Relaxed structures: amorphous In62Zn24Si14 oxide

A learned potential made each cell by melting and quenching, and DFT then relaxed it at 0 K.

A cell of the glass, with its volume free (In26O61Si6Zn10), relaxed in r2SCAN+rVV10:
103
Lattice="10.9777 0 0 0 10.9777 0 0 0 10.9777" pbc="T T T"
O 5.826 8.342 0.044
O 7.413 2.433 0.179
O 8.805 7.563 0.192
Zn 2.16 10.394 0.212
O 9.598 4.748 0.291
O 8.437 10.526 0.351
O 1.561 7.051 0.596
In 1.027 2.439 1.132
In 2.469 5.24 1.294
O 2.315 0.855 1.447
O 5.668 10.784 1.434
O 9.992 2.032 1.691
Zn 6.599 2.995 1.933
In 9.212 6.227 1.918
Si 1.428 7.886 1.997
In 6.366 8.873 2.008
O 2.125 9.326 1.993
In 8.922 0.225 2.295
In 4.181 0.798 2.44
O 4.795 2.765 2.403
O 2.038 3.715 2.523
O 7.682 4.504 2.611
O 10.883 7.843 2.559
Zn 9.084 3.2 2.941
O 7.605 7.224 2.878
O 2.4 6.859 2.951
O 7.657 1.709 3.124
O 10.384 5.051 3.241
O 4.831 8.086 3.173
Zn 1.619 10.839 3.233
O 4.514 5.474 3.518
O 7.644 9.892 3.475
O 10.608 10.818 3.551
Si 3.844 6.956 3.764
In 3.513 3.424 3.991
In 6.619 5.642 3.968
O 2.559 1.382 4.09
O 4.744 10.724 4.222
O 10.397 2.743 4.356
In 10.826 8.871 4.452
In 6.623 0.806 4.64
Si 10.792 4.297 4.6
Zn 8.05 8.337 4.584
O 1.716 9.516 4.986
O 1.364 4.316 5.082
O 4.976 2.169 5.191
O 9.611 7.44 5.246
O 3.723 7.366 5.33
In 5.216 9.025 5.305
In 10.459 0.978 5.424
O 6.537 7.37 5.431
O 6.736 4.551 5.828
In 3.276 0.636 5.881
O 9.961 4.757 5.935
O 3.571 4.474 6.015
O 9.757 10.027 6.037
O 8.509 1.659 6.09
O 6.645 10.405 6.209
Si 2.049 4.873 6.47
O 1.426 6.39 6.621
O 1.154 1.115 6.688
In 2.314 8.312 6.659
O 3.873 9.758 6.832
In 5.178 3.303 6.863
In 8.512 3.628 6.972
In 10.143 6.588 7.036
In 6.388 6.206 7.161
Si 9.934 9.579 7.597
In 7.575 0.57 7.681
O 4.184 1.468 7.7
O 0.407 8.794 7.686
O 1.684 4.118 7.876
O 8.294 5.654 7.861
O 6.922 2.614 8.066
O 8.856 8.503 8.19
O 9.621 0.003 8.418
In 0.634 2.058 8.429
O 5.112 4.817 8.361
O 5.979 7.725 8.496
O 9.883 3.313 8.627
O 3.068 7.874 8.807
In 4.693 9.38 8.757
O 10.728 6.388 9.04
O 6.534 10.531 9.212
Si 3.794 1.322 9.288
O 2.472 2.194 9.53
Zn 2.878 4.153 9.462
In 1.112 7.858 9.618
Zn 0.017 4.599 9.669
O 3.491 10.753 9.742
In 6.185 3.573 9.856
In 8.642 5.978 9.881
In 7.683 8.896 9.997
In 5.095 6.601 10.085
O 4.966 1.926 10.226
O 10.952 1.592 10.368
Zn 10.131 10.825 10.387
O 0.59 9.599 10.516
O 6.757 5.407 10.55
O 3.894 5.139 10.795
Zn 6.528 0.653 10.931
Zn 9.313 2.753 10.866
O 1.372 4.133 10.865

A cell of the glass, with its volume free (In26O61Si6Zn10), relaxed in r2SCAN+rVV10:
103
Lattice="10.998 0 0 0 10.998 0 0 0 10.998" pbc="T T T"
O 5.19 0.365 0.049
O 3.14 2.054 0.034
O 7.563 6.513 0
Si 5.224 9.723 0.135
In 9.938 2.074 0.312
O 6.73 9.256 0.427
O 10.197 6.904 0.538
Zn 6.132 5.166 0.686
O 8.234 0.897 0.882
Zn 3.82 7.123 1.012
In 1.418 10.815 0.981
O 6.289 3.236 1.149
O 0.942 4.936 1.059
O 4.181 9.115 1.225
O 0.601 1.677 1.44
O 3.532 4.337 1.371
In 4.385 1.921 1.686
In 7.199 7.727 1.832
O 8.796 9.312 1.839
O 5.415 6.548 1.949
O 9.422 3.406 1.95
In 10.101 5.363 2.039
Zn 10.382 8.342 2.009
O 1.136 8.993 1.954
Si 2.228 4.931 2.102
O 2.812 0.255 2.618
O 8.178 6.029 2.58
O 2.624 6.46 2.578
Zn 7.473 3.531 2.75
O 5.823 0.329 2.821
In 8.141 0.203 2.893
In 4.529 9.764 3.16
In 0.165 2.513 3.334
O 1.711 4.14 3.434
O 4.449 2.672 3.531
O 10.573 6.905 3.462
O 6.326 8.602 3.582
Zn 4.46 6.57 3.706
O 10.032 0.811 3.774
In 1.552 7.905 3.812
O 7.523 1.908 4.007
Si 2.309 0.326 4.211
O 3.612 8.339 4.365
O 1.734 1.764 4.646
O 10.195 3.936 4.629
O 7.455 4.45 4.566
In 8.75 6.094 4.604
O 1.302 10.088 4.614
In 5.608 1.392 4.706
O 8.262 10.037 4.696
O 3.778 0.054 4.941
In 3.242 3.526 4.961
Si 7.084 8.962 4.985
O 4.306 5.346 5.089
Zn 8.606 2.925 5.251
In 10.289 10.548 5.387
O 1.441 6.763 5.573
O 7.668 7.58 5.582
Zn 5.955 4.69 5.677
In 0.407 5.037 5.92
O 6.012 9.697 5.974
O 5.031 2.79 6.117
In 3.788 9.396 6.327
O 10.234 8.764 6.417
O 9.497 5.822 6.621
O 2.067 3.903 6.655
Zn 0.935 7.994 6.917
O 7.968 2.597 7.059
O 10.289 0.517 7.24
O 1.981 9.608 7.442
In 8.9 7.691 7.486
O 6.692 4.96 7.568
O 4.027 7.692 7.581
Zn 6.073 2.994 7.695
O 10.812 3.603 7.725
O 4.525 10.988 7.73
Si 1.379 3.298 8.026
In 8.796 4.29 8.097
Zn 8.834 1.256 8.18
O 6.996 7.969 8.21
In 6.177 9.852 8.187
O 1.853 1.782 8.381
In 5.534 6.528 8.393
In 0.737 10.924 8.575
O 0.823 7.509 8.763
O 7.538 0.125 9.17
In 2.76 8.422 9.183
O 5.236 2.557 9.332
O 1.845 4.275 9.28
In 3.704 0.92 9.358
O 9.585 5.706 9.409
O 9.143 8.32 9.647
O 8.691 2.711 9.717
O 4.799 9.081 9.715
O 5.087 5.416 10.054
In 0.863 6.019 10.149
O 2.241 10.398 10.081
In 3.665 3.97 10.3
O 10.514 0.108 10.353
Si 9.005 6.87 10.39
In 6.831 1.85 10.566
O 2.727 6.86 10.553
In 8.654 10.065 10.756

A cell of the glass, with its volume free (In26O61Si6Zn10), relaxed in r2SCAN+rVV10:
103
Lattice="11.0635 0 0 0 11.0635 0 0 0 11.0635" pbc="T T T"
In 4.672 10.368 0.068
O 7.539 2.232 0.314
O 10.458 7.676 0.466
O 2.53 7.841 0.748
O 8.557 10.04 0.726
O 0.951 5.285 0.894
In 7.592 4.406 0.95
Zn 4.22 2.619 1.138
Si 1.081 3.71 1.229
O 5.181 0.849 1.286
In 4.416 7.052 1.27
In 7.425 8.332 1.272
O 0.409 10.02 1.451
O 6.716 6.221 1.65
O 5.346 8.972 1.585
O 2.516 3.211 1.882
O 3.002 10.662 1.945
In 0.931 7.333 1.967
O 5.799 3.349 2.12
Zn 9.787 10.771 2.114
In 6.972 1.555 2.212
O 9.122 1.453 2.435
O 0.068 3.267 2.447
Si 1.572 10.258 2.57
O 8.536 3.943 2.785
O 4.246 5.863 2.905
Si 9.694 2.834 3.052
In 4.755 10.581 3.128
O 7.794 8.003 3.306
Zn 2.187 2.076 3.413
O 10.336 7.435 3.41
O 1.026 0.448 3.502
O 1.674 8.887 3.455
O 6.765 11.014 3.523
O 1.624 5.939 3.575
In 7.011 5.931 3.706
Zn 4.901 3.302 3.884
O 9.481 9.978 3.853
O 4.092 1.521 3.964
Si 3.174 5.86 4.118
Si 9.187 8.396 4.055
O 9.876 2.571 4.671
O 6.324 4.191 4.824
In 10.918 5.992 4.782
O 8.829 5.509 4.944
O 3.492 4.454 4.952
O 4.138 9.856 5.044
O 3.476 7.056 5.161
In 7.982 10.789 5.254
O 1.773 2.136 5.369
O 6.231 6.771 5.445
In 0.126 0.871 5.451
In 8.158 3.47 5.614
In 2.226 8.684 5.557
O 8.909 8.291 5.681
In 3.352 0.699 5.762
O 7.283 1.6 5.9
Zn 5.204 5.151 6.146
O 0.493 7.701 6.173
Zn 2.027 3.822 6.275
O 0.408 4.822 6.311
In 5.13 8.331 6.335
O 1.658 10.599 6.402
O 9.773 10.889 6.44
In 8.187 6.544 6.726
O 6.641 9.975 6.802
O 7.933 4.561 7.369
In 10.313 9.021 7.372
O 4.242 1.13 7.544
O 3.354 8.435 7.503
In 6.253 0.846 7.573
Zn 0.522 6.254 7.554
O 6.601 7.466 7.807
O 4.766 5.195 7.937
O 2.285 3.479 8.105
O 9.77 6.922 8.233
Zn 2.1 10.391 8.334
O 10.373 2.596 8.744
O 7.426 1.981 8.82
Zn 3.102 1.933 8.889
In 7.192 9.107 8.859
O 0.75 9.044 8.982
O 9.093 9.847 9.006
In 8.672 3.703 9.059
O 1.464 0.982 9.199
O 1.504 6.166 9.212
In 3.224 4.782 9.284
In 6.013 6.178 9.321
In 2.643 7.94 9.614
O 6.287 10.804 9.692
Si 0.217 1.818 9.82
O 3.345 9.89 9.767
Zn 6.023 2.673 10.068
O 6.785 4.474 10.085
In 8.262 0.573 10.273
O 4.139 2.931 10.255
In 10.725 6.065 10.31
O 4.173 6.371 10.342
O 6.802 7.814 10.443
O 10.341 0.704 10.599
In 10.57 9.567 10.612
O 9.348 4.662 10.778
O 0.843 2.854 10.939

A cell of the glass, with its volume free (In26O61Si6Zn10), relaxed in r2SCAN+rVV10:
103
Lattice="11.0345 0 0 0 11.0345 0 0 0 11.0345" pbc="T T T"
In 0.375 0.511 0.115
O 1.77 3.923 0.097
In 10.276 7.082 0.223
In 5.423 7.551 0.337
O 10.24 2.537 0.456
O 4.647 2.881 0.597
O 4.128 9.393 0.556
In 7.893 9.869 0.933
In 6.069 4.641 1.035
In 2.164 5.671 0.993
O 2.296 0.921 1.153
O 4.203 6.094 1.312
O 1.573 8.824 1.509
O 0.027 5.753 1.641
O 9.386 8.401 1.577
O 6.627 8.367 2.013
O 10.603 0.291 2.08
In 9.789 4.058 2.061
O 7.994 5.425 2.223
In 3.222 9.735 2.501
O 4.848 0.126 2.579
O 7.619 0.104 2.647
In 4.374 2.272 2.622
In 10.966 9.421 2.68
Zn 1.334 1.329 2.814
Zn 8.202 7.248 2.761
O 5.278 4.123 2.892
O 8.3 2.921 2.957
O 11.019 2.657 3.281
O 2.222 5.376 3.258
Zn 4.113 5.988 3.384
Zn 0.678 6.53 3.44
Si 6.222 0.263 3.495
In 9.258 1.24 3.634
O 3.897 8.106 3.565
O 2.769 2.369 3.917
In 7.097 4.341 3.878
O 1.646 10.639 3.948
O 5.968 1.756 4.1
O 10.383 5.232 4.148
In 5.869 8.262 4.094
O 11.028 8.066 4.173
O 5.851 6.122 4.402
In 1.167 3.835 4.472
O 10.133 10.534 4.641
O 8.015 7.773 4.693
O 6.251 10.228 4.701
Si 0.637 10.787 5.257
O 8.363 1.563 5.609
O 8.181 4.848 5.638
Si 9.803 5.134 5.669
In 9.722 8.551 5.728
Zn 3.378 2.373 5.76
O 0.668 1.251 5.928
Zn 6.553 1.916 6.01
O 2.415 4.134 6.094
O 10.591 3.82 6.181
In 6.921 6.497 6.245
O 5.094 3.148 6.378
O 10.222 6.499 6.515
O 5.688 8.252 6.474
O 0.761 9.72 6.495
Zn 6.8 9.91 6.59
O 3.153 0.867 6.992
In 9.789 2.085 6.964
O 5.196 5.678 7.25
O 5.897 0.495 7.259
O 8.472 9.255 7.316
Si 2.328 4.872 7.539
O 2.355 6.517 7.457
Si 5.033 4.136 7.684
In 4.202 7.558 7.742
Si 4.403 0.37 7.878
In 1.263 0.28 7.963
O 7.861 6.341 8.054
O 10.228 0.573 8.258
O 0.926 4.639 8.305
O 3.528 4.095 8.389
O 4.19 9.866 8.404
In 0.09 6.572 8.459
O 6.159 3.61 8.705
O 9.158 3.029 8.802
Zn 7.901 8.002 8.9
Zn 9.724 9.928 8.877
O 4.378 1.182 9.35
In 7.888 4.784 9.414
O 9.916 8.079 9.372
O 1.246 1.803 9.501
O 1.201 10.121 9.723
O 3.995 7.493 9.755
In 0.054 3.626 9.9
O 9.882 5.423 9.997
Zn 5.907 2.342 10.198
In 5.304 10.361 10.22
O 6.859 8.91 10.259
In 8.616 1.702 10.413
O 1.217 6.911 10.41
In 2.393 8.655 10.517
In 2.924 2.306 10.626
O 6.654 6.022 10.684
O 9.384 10.772 10.702
O 6.784 0.631 10.805
O 7.463 3.383 11.032

A cell of the glass, with its volume free (In26O59Si5Zn10), relaxed in r2SCAN+rVV10:
100
Lattice="10.8093 0 0 0 10.8093 0 0 0 10.8093" pbc="T T T"
O 6.242 0.612 0.132
O 2.374 4.935 0.13
In 8.913 7.029 0.163
O 1.022 2.114 0.269
O 4.951 3.722 0.314
In 6.927 4.392 0.298
O 10.528 5.503 0.576
O 10.623 8.225 0.585
O 5.035 6.461 0.71
Zn 7.976 1.319 1.01
O 7.572 8.441 1.07
O 8.325 3.188 1.226
In 4.805 1.788 1.339
In 3.331 9.672 1.292
O 2.474 7.758 1.437
O 1.252 10.296 1.471
O 7.804 5.78 1.6
In 3.734 4.922 1.813
O 9.405 0.517 2.228
In 0.583 1.33 2.174
O 3.33 2.909 2.447
In 9.471 4.707 2.422
In 6.406 7.158 2.388
In 0.596 8.405 2.47
O 3.954 0.308 2.694
O 6.472 1.444 2.741
O 4.919 8.613 2.771
O 0.134 3.238 2.943
O 2.182 5.611 3.149
O 10.296 6.689 3.338
Zn 3.477 7.34 3.318
O 4.839 5.796 3.45
In 5.788 10.362 3.476
Si 9.048 10.61 3.624
Zn 1.867 3.79 3.671
O 7.749 9.641 3.707
O 10.244 9.536 4.028
Zn 3.158 1.55 4.113
Zn 7.242 2.529 4.056
O 1.945 8.306 4.088
O 1.108 1.063 4.205
O 7.443 6.68 4.158
O 8.665 3.835 4.306
In 9.009 7.839 4.655
O 8.812 0.965 4.774
In 1.098 6.372 4.803
Zn 1.552 10.024 4.914
In 10.335 2.536 5.02
O 3.071 3.261 5.172
O 6.076 3.474 5.412
In 4.385 5.015 5.486
In 7.44 5.138 5.502
O 3.242 0.162 5.564
O 0.564 4.349 5.558
O 5.832 10.685 5.58
O 2.778 6.277 6.098
O 10.367 6.982 6.188
O 8.098 8.529 6.426
O 5.897 6.133 6.533
Si 4.471 10.552 6.514
In 7.789 10.606 6.538
O 1.307 9.251 6.726
O 0.346 1.996 6.98
In 2.018 3.369 7.014
Zn 10.554 5.279 7.15
O 4.364 9.003 7.078
O 8.664 4.755 7.18
Zn 0.956 0.201 7.323
O 7.749 1.734 7.272
In 5.828 2.587 7.344
In 6.339 7.935 7.443
O 9.762 10.498 7.412
O 4.16 3.942 7.514
In 2.673 7.767 7.534
O 4.593 0.854 7.732
In 10.226 8.453 7.708
O 6.632 9.962 8.327
O 1.112 4.777 8.385
In 9.414 1.386 8.539
Si 8.269 4.294 8.682
O 6.797 3.624 8.929
O 1.081 7.691 8.867
O 2.484 2.568 9.046
O 9.5 3.318 9.212
O 3.731 6.695 9.217
O 1.168 0.19 9.321
O 8.967 8.308 9.301
In 3.724 4.483 9.426
O 6.279 7.453 9.436
Zn 5.051 10.755 9.46
O 8.197 5.499 9.726
Si 2.068 1.353 10.029
In 0.486 3.964 10.226
Si 4.865 7.422 10.192
In 7.532 9.611 10.177
O 9.105 0.326 10.332
O 4.416 8.996 10.419
Zn 10.727 10.02 10.647
O 3.419 0.737 10.723
In 1.406 6.844 10.697

A cell of the glass, with its volume free (In26O61Si6Zn10), relaxed in r2SCAN+rVV10:
103
Lattice="10.9837 0 0 0 10.9837 0 0 0 10.9837" pbc="T T T"
O 8.576 0.836 0.142
Zn 7.324 10.135 0.169
O 2.038 3.372 0.292
O 1.082 0.859 0.374
In 0.39 5.158 0.543
O 3.649 1.217 0.735
Zn 1.316 8.374 0.733
In 9.127 2.73 0.907
O 6.992 5.485 0.857
In 8.487 7.278 0.897
In 10.278 10.732 0.889
Si 2.163 1.881 1.006
O 3.321 8.581 1.007
O 8.595 9.292 1.411
O 1.468 6.578 1.618
In 4.411 10.337 1.576
O 4.049 4.912 1.913
Zn 3.556 6.801 1.99
O 10.314 4.142 2.11
O 0.311 9.464 2.171
In 5.988 4.176 2.301
O 9.941 1.343 2.385
O 7.731 3.11 2.407
O 9.653 6.802 2.531
O 2.053 2.131 2.61
O 5.256 7.624 2.879
O 5.971 10.744 2.895
O 4.83 2.717 3.189
O 3.155 10.416 3.325
In 9.59 8.764 3.401
In 0.24 2.678 3.525
In 3.187 3.881 3.621
In 8.983 4.976 3.6
Zn 1.22 10.367 3.573
O 6.908 5.544 3.696
In 0.807 6.473 3.725
In 8.283 1.511 3.758
Si 6.356 7.065 3.976
O 7.605 8.101 3.97
O 1.293 4.423 4.087
O 2.883 6.845 4.059
In 4.668 0.97 4.2
In 3.859 8.691 4.293
O 8.974 10.532 4.438
O 0.478 8.572 4.556
O 0.776 0.867 4.742
O 9.426 3.079 4.676
In 6.882 9.949 4.741
O 10.088 6.093 4.95
O 6.662 1.245 5.023
O 4.077 4.46 5.447
O 5.606 7.258 5.411
O 4.877 10.17 5.402
O 3.205 1.803 5.6
Si 1.713 1.23 6.036
In 3.851 6.382 6.086
O 3.096 8.364 6.339
Zn 9.304 10.422 6.448
Zn 9.903 2.748 6.536
In 1.074 8.703 6.514
O 7.586 9.563 6.633
O 0.93 2.462 6.762
Zn 10.144 6.023 6.795
Zn 6.669 1.526 6.904
O 1.983 10.835 6.896
O 8.669 1.284 7.03
In 3.723 3.35 7.128
O 0.905 6.759 7.391
In 4.179 9.99 7.353
O 5.819 3.284 7.604
O 10.102 4.268 7.706
O 10.625 9.596 7.665
O 3.22 5.496 7.871
O 5.41 0.596 8.03
O 8.867 6.967 8.091
In 7.209 8.359 8.214
O 5.152 8.31 8.258
Si 1.943 6.275 8.583
O 2.865 2.383 8.735
In 0.808 3.105 8.946
O 10.798 1.268 9.008
In 8.753 0.872 9.055
Si 6.336 3.547 9.116
In 1.134 10.697 9.094
In 8.998 5.08 9.244
Zn 9.937 8.358 9.191
O 6.714 5.189 9.252
O 3.16 10.289 9.28
O 7.782 2.883 9.39
O 8.333 9.751 9.408
O 1.29 5.123 9.524
O 2.28 7.576 9.459
In 4.36 1.096 9.745
In 4.122 8.41 10.049
O 5.211 3.195 10.244
O 10.184 3.72 10.423
O 6.903 7.565 10.382
O 0.167 9.332 10.416
Si 6.199 6.11 10.551
O 4.595 6.179 10.582
O 9.888 6.513 10.565
O 5.461 10.251 10.766
Zn 3.699 4.357 10.968
